Relaxed structures: ZnSe/ZnS0.5625Te0.4375 on ZnSe(001)

Each layer is strained to the substrate's lattice, and an alloy is one quasirandom cell.

A superlattice of the two layers (S15Se24Te9Zn48), relaxed in r2SCAN:
96
Lattice="7.9861 0 0 0 7.9861 0 0 0 34.0581" pbc="T T T"
Zn 0.001 0.004 0.572
Zn 0.031 3.978 0.629
Zn 4.004 0.149 0.679
Zn 3.966 3.854 0.746
Se 1.976 0.022 2.059
Se 6.023 0.018 2.062
Se 1.969 3.965 2.129
Se 6.02 3.962 2.081
Zn 1.969 1.97 3.54
Zn 6.027 1.985 3.523
Zn 2.007 6.006 3.486
Zn 6 5.986 3.472
Se 4.003 1.984 4.918
Se 0.008 5.992 4.913
Se 4.007 5.987 4.906
Se 0.002 1.988 4.976
Zn 4.007 3.989 6.336
Zn 4.01 7.975 6.343
Zn 0.016 4.009 6.36
Zn 0.015 7.963 6.367
Se 2.016 3.992 7.776
Se 5.998 3.992 7.774
Se 2.017 7.977 7.776
Se 5.999 7.976 7.773
Zn 2.013 1.991 9.199
Zn 6.004 1.987 9.192
Zn 2.012 5.985 9.205
Zn 6.003 5.988 9.199
Se 0.009 1.986 10.621
Se 4.01 1.989 10.622
Se 0.009 5.992 10.623
Se 4.01 5.997 10.62
Zn 4.017 3.998 12.027
Zn 7.973 3.989 12.034
Zn 0.01 7.984 12.061
Zn 4.001 7.982 12.057
Se 2.006 3.995 13.418
Se 5.989 3.999 13.475
Se 2.008 7.979 13.486
Se 5.993 7.982 13.488
Zn 2.013 2.03 14.859
Zn 5.97 2.001 14.9
Zn 2.003 5.948 14.878
Zn 5.991 5.989 14.921
Se 0.016 2.034 16.269
Se 3.972 2.024 16.326
Se 3.976 5.948 16.332
Se 0.021 5.953 16.318
Zn 0.132 0.028 17.636
Zn 3.848 7.977 17.692
Zn 4 3.985 17.832
Zn 7.964 3.962 17.785
S 1.965 0.029 19.075
Te 6.007 0.019 19.131
S 1.964 3.969 19.069
S 6.007 3.964 19.146
Zn 1.875 5.983 20.302
Zn 1.972 2.014 20.414
Zn 6.13 5.841 20.545
Zn 5.982 2.13 20.637
S 0.07 2.027 21.816
S 3.894 2.027 21.82
S 0.091 5.968 21.832
Te 3.916 5.974 21.897
Zn 0.136 0.019 23.106
Zn 0.142 3.986 23.137
Zn 3.819 0.197 23.287
Zn 3.795 3.807 23.322
S 1.924 0.059 24.665
Te 6.027 0.079 24.666
S 1.913 3.936 24.672
Te 6.018 3.943 24.68
Zn 1.966 5.973 25.885
Zn 1.851 2.02 26.063
Zn 5.961 6.014 26.204
Zn 6.188 2.005 26.399
S 0.119 2.047 27.69
Te 3.925 2.017 27.678
Te 0.07 5.981 27.678
Te 3.878 5.957 27.69
Zn 0.187 0.186 29.082
Zn 0.032 3.853 29.217
Zn 3.779 0.002 29.277
Zn 3.963 3.973 29.393
Te 6.036 0.046 30.561
S 1.934 3.941 30.634
S 6.046 3.931 30.58
S 1.916 0.056 30.662
Zn 6.177 5.837 31.931
Zn 1.822 5.974 31.855
Zn 1.975 2.019 32.025
Zn 5.999 2.127 32.107
S 3.97 2.031 33.346
Te 3.979 5.965 33.309
S 0.018 2.023 33.37
S 0.025 5.955 33.365
